Relaxed surfaces of Sn3Sb4 (P-43m)

Miller indices refer to the conventional cell with roughly a = 6.3 Å. A slab's termination, or an adsorbate's site, needn't be the most stable one. Unless it was free, the lattice is the bulk crystal's, which may come from another functional.

A (100) slab (24 Sb and 18 Sn atoms), relaxed in r2SCAN+rVV10:
42
Lattice="8.7831 0 0 0 8.7831 0 0 0 32.9117" pbc="T T F"
Sn 4.396 1.157 7.443
Sb 2.939 4.309 8.376
Sb 5.838 4.304 8.378
Sb 2.021 8.716 8.46
Sb 6.764 8.71 8.466
Sn 2.297 2.169 10.204
Sn 6.477 2.164 10.21
Sn 2.361 6.487 10.191
Sn 6.412 6.482 10.195
Sb 8.78 6.774 11.785
Sb 8.781 1.906 11.897
Sb 4.385 2.436 12.099
Sb 4.384 6.192 12.153
Sn 0 4.374 13.304
Sn 4.379 8.721 13.402
Sb 1.821 8.751 14.628
Sb 6.939 8.75 14.625
Sb 2.494 4.361 14.687
Sb 6.286 4.361 14.681
Sn 2.16 2.134 16.44
Sn 6.61 2.134 16.437
Sn 2.161 6.584 16.441
Sn 6.609 6.583 16.438
Sb 4.388 2.465 18.193
Sb 4.387 6.256 18.196
Sb 8.776 1.796 18.252
Sb 8.775 6.914 18.251
Sn 8.746 4.355 19.477
Sn 4.4 8.752 19.574
Sb 6.218 4.361 20.727
Sb 2.461 4.36 20.779
Sb 1.932 8.752 20.98
Sb 6.8 8.753 21.094
Sn 2.19 2.271 22.671
Sn 6.506 2.335 22.686
Sn 6.514 6.386 22.686
Sn 2.193 6.451 22.67
Sb 8.735 1.983 24.413
Sb 8.742 6.724 24.418
Sb 4.329 2.913 24.503
Sb 4.334 5.813 24.5
Sn 1.184 4.35 25.436

A (100) slab (24 Sb and 18 Sn atoms), relaxed in r2SCAN+rVV10 with the first 20 atoms held:
42
Lattice="6.2106 0 0 0 12.4212 0 0 0 31.5914" pbc="T T F"
Sb 4.89 1.32 12.03
Sb 1.32 4.89 12.03
Sb 4.89 7.531 12.03
Sb 1.32 11.101 12.03
Sn 3.105 3.105 13.351
Sn 3.105 9.316 13.351
Sb 1.32 1.32 14.671
Sb 4.89 4.89 14.671
Sb 1.32 7.531 14.671
Sb 4.89 11.101 14.671
Sn 3.105 0 16.456
Sn 0 3.105 16.456
Sn 3.105 6.211 16.456
Sn 0 9.316 16.456
Sb 4.89 1.32 18.241
Sb 1.32 4.89 18.241
Sb 4.89 7.531 18.241
Sb 1.32 11.101 18.241
Sn 3.105 3.105 19.561
Sn 3.105 9.316 19.561
Sn 4.037 2.144 7.554
Sn 2.173 10.277 7.554
Sb 1.392 1.367 8.402
Sb 4.808 4.767 8.449
Sb 1.403 7.654 8.449
Sb 4.818 11.054 8.402
Sn 3.105 0 10.238
Sn 0.047 3.097 10.234
Sn 3.105 6.211 10.222
Sn 6.164 9.325 10.234
Sb 1.4 1.4 20.99
Sb 4.811 4.81 20.992
Sb 1.4 7.611 20.992
Sb 4.811 11.021 20.99
Sn 3.105 0 22.781
Sn 0.003 3.108 22.782
Sn 3.105 6.211 22.782
Sn 6.207 9.314 22.782
Sb 5.178 1.035 24.518
Sb 1.035 5.179 24.523
Sb 5.176 7.242 24.523
Sb 1.032 11.387 24.518

A (110) slab (32 Sb and 24 Sn atoms), relaxed in r2SCAN+rVV10:
56
Lattice="10.757 0 0 3.5857 10.1418 0 0 0 31.8462" pbc="T T F"
Sb 11.599 2.735 7.271
Sb 3.63 3.417 7.621
Sn 10.187 0.155 7.66
Sn 7.259 8.785 8.779
Sb 11.506 6.613 9.042
Sn 7.725 1.394 9.331
Sn 3.519 6.035 9.292
Sb 4.711 1.375 9.359
Sn 10.739 3.972 9.652
Sb 4.469 8.805 9.7
Sb 7.965 4.078 10.349
Sb 7.887 7.514 11.352
Sn 10.707 7.677 11.518
Sb 0.979 2.126 11.561
Sb 4.888 5.208 11.63
Sn 3.763 2.633 11.73
Sb 12.14 10.102 11.674
Sb 8.105 3.849 13.315
Sb 4.321 9.205 13.431
Sn 7.162 9.011 13.636
Sn 7.154 1.202 13.747
Sn 10.926 3.738 13.747
Sn 3.506 6.487 13.725
Sb 11.445 6.533 14.021
Sb 4.38 1.53 14.258
Sb 4.368 4.786 15.823
Sn 7.197 5.162 15.807
Sb 8.506 7.676 15.762
Sn 10.783 0.091 16.039
Sb 11.54 9.857 16.023
Sb 1.334 2.605 16.084
Sb 11.551 6.601 17.589
Sb 4.274 1.462 17.825
Sn 7.092 1.416 18.121
Sn 3.568 6.273 18.099
Sn 7.34 8.809 18.1
Sn 10.748 3.94 18.21
Sb 7.907 4.134 18.415
Sb 4.519 8.92 18.531
Sn 10.935 7.704 20.116
Sb 8.474 0.137 20.216
Sb 4.969 5.031 20.172
Sn 3.536 2.606 20.328
Sb 8.151 7.196 20.285
Sb 11.473 2.443 20.494
Sb 4.379 9.149 21.498
Sb 8.055 3.734 22.146
Sn 7.153 9.043 22.195
Sb 11.883 6.446 22.487
Sn 4.139 6.465 22.515
Sn 7.105 0.964 22.554
Sb 4.335 1.542 22.804
Sn 10.844 3.715 23.067
Sn 6.601 5.226 24.187
Sb 10.802 8.488 24.225
Sb 8.014 7.806 24.575

A (111) slab (32 Sb and 24 Sn atoms), relaxed in r2SCAN+rVV10 with the first 20 atoms held:
56
Lattice="8.7831 0 0 0 15.2128 0 0 0 28.6227" pbc="T T F"
Sn 2.196 1.268 12.024
Sn 6.587 1.268 12.024
Sn 4.392 5.071 12.024
Sn 2.196 8.874 12.024
Sn 6.587 8.874 12.024
Sn 0 12.677 12.024
Sb 0 5.071 14.311
Sb 4.392 12.677 14.311
Sb 1.867 1.078 14.848
Sb 6.916 1.078 14.848
Sb 4.392 5.45 14.848
Sb 2.524 8.684 14.848
Sb 6.259 8.684 14.848
Sb 0 13.057 14.848
Sn 4.392 0 15.61
Sn 2.196 3.803 15.61
Sn 6.587 3.803 15.61
Sn 0 7.606 15.61
Sn 2.196 11.41 15.61
Sn 6.587 11.41 15.61
Sb 0 0.301 7.316
Sb 4.392 0.145 7.403
Sb 2.384 3.941 7.458
Sb 6.399 3.941 7.458
Sb 1.454 11.354 7.837
Sb 7.329 11.354 7.837
Sb 0 7.963 7.977
Sn 4.392 8.546 8.077
Sn 0 2.828 8.6
Sn 2.081 14.076 8.585
Sn 6.702 14.076 8.585
Sn 2.371 6.543 8.726
Sn 6.412 6.543 8.726
Sb 4.392 2.567 9.095
Sb 0 10.12 10.106
Sb 4.392 10.05 10.597
Sb 2.567 13.753 11.347
Sb 6.216 13.753 11.347
Sb 0 3 11.425
Sb 1.78 6.107 11.451
Sb 7.003 6.107 11.451
Sb 0 0.013 17.772
Sb 4.392 7.516 17.917
Sb 2.1 3.88 18.435
Sb 6.683 3.88 18.435
Sb 0 7.872 18.415
Sb 1.836 11.327 18.442
Sb 6.947 11.327 18.442
Sb 4.392 15.105 18.411
Sn 4.392 10.157 18.761
Sb 4.392 2.535 19.518
Sn 1.959 14.028 19.563
Sn 6.825 14.028 19.563
Sn 0 2.226 19.666
Sn 2.253 6.539 19.662
Sn 6.53 6.539 19.662

A (310) slab (24 Sb and 18 Sn atoms), relaxed in r2SCAN+rVV10 with the first 16 atoms held:
42
Lattice="6.2106 0 0 0 19.6396 0 0 0 25.5225" pbc="T T F"
Sb 1.32 16.547 10.527
Sb 4.89 3.634 11.068
Sn 3.105 8.838 11.215
Sn 3.105 18.658 11.215
Sb 4.89 14.042 11.362
Sb 1.32 1.129 11.903
Sn 0 5.892 12.197
Sb 1.32 10.655 12.491
Sb 4.89 17.382 13.032
Sn 3.105 2.946 13.179
Sn 3.105 12.766 13.179
Sb 4.89 8.15 13.326
Sb 1.32 14.877 13.867
Sn 0 0 14.161
Sb 1.32 4.763 14.455
Sb 4.89 11.49 14.996
Sn 2.391 10.375 7.011
Sb 5.407 15.232 7.183
Sn 2.179 0.29 7.274
Sb 0.44 8.306 7.899
Sb 1.286 13.152 7.971
Sn 0.241 17.785 8.229
Sn 3.313 4.46 8.772
Sb 4.471 0.109 9.031
Sb 4.539 9.955 9.026
Sb 1.288 2.399 9.102
Sn 3.293 14.896 9.18
Sb 1.681 6.713 9.986
Sn 0.054 11.913 10.217
Sn 3.083 16.683 15.182
Sb 4.357 1.728 15.42
Sn 3.233 7.007 15.402
Sb 1.208 9.115 15.583
Sn 6.204 13.778 16.131
Sb 1.18 18.44 16.427
Sb 0.165 3.268 16.701
Sb 5.678 7.238 17.118
Sn 3.036 10.849 17.116
Sn 2.261 1.307 17.474
Sb 4.152 15.311 17.476
Sb 2.087 13.393 18.11
Sn 5.501 9.796 18.256

A (310) slab (24 Sb and 18 Sn atoms), relaxed in r2SCAN+rVV10 with the first 16 atoms held:
42
Lattice="6.2106 0 0 0 19.6396 0 0 0 25.5225" pbc="T T F"
Sb 1.32 16.547 10.527
Sb 4.89 3.634 11.068
Sn 3.105 8.838 11.215
Sn 3.105 18.658 11.215
Sb 4.89 14.042 11.362
Sb 1.32 1.129 11.903
Sn 0 5.892 12.197
Sb 1.32 10.655 12.491
Sb 4.89 17.382 13.032
Sn 3.105 2.946 13.179
Sn 3.105 12.766 13.179
Sb 4.89 8.15 13.326
Sb 1.32 14.877 13.867
Sn 0 0 14.161
Sb 1.32 4.763 14.455
Sb 4.89 11.49 14.996
Sn 2.375 10.359 7.019
Sb 5.378 15.236 7.177
Sn 2.162 0.259 7.264
Sb 0.419 8.283 7.916
Sb 1.272 13.141 7.954
Sn 0.23 17.771 8.226
Sn 3.281 4.405 8.783
Sb 4.457 0.099 9.014
Sb 4.546 9.964 9.037
Sb 1.24 2.348 9.086
Sn 3.278 14.879 9.176
Sb 1.69 6.698 9.993
Sn 0.068 11.919 10.216
Sn 3.065 16.706 15.174
Sb 4.33 1.712 15.41
Sn 3.41 6.931 15.478
Sb 1.372 9.003 15.498
Sn 6.15 13.812 16.114
Sb 1.168 18.459 16.432
Sb 0.111 3.315 16.648
Sn 2.921 10.9 17.086
Sb 5.819 7.444 17.222
Sn 2.233 1.346 17.464
Sb 4.109 15.342 17.472
Sn 5.49 10.097 18.087
Sb 2.017 13.442 18.094
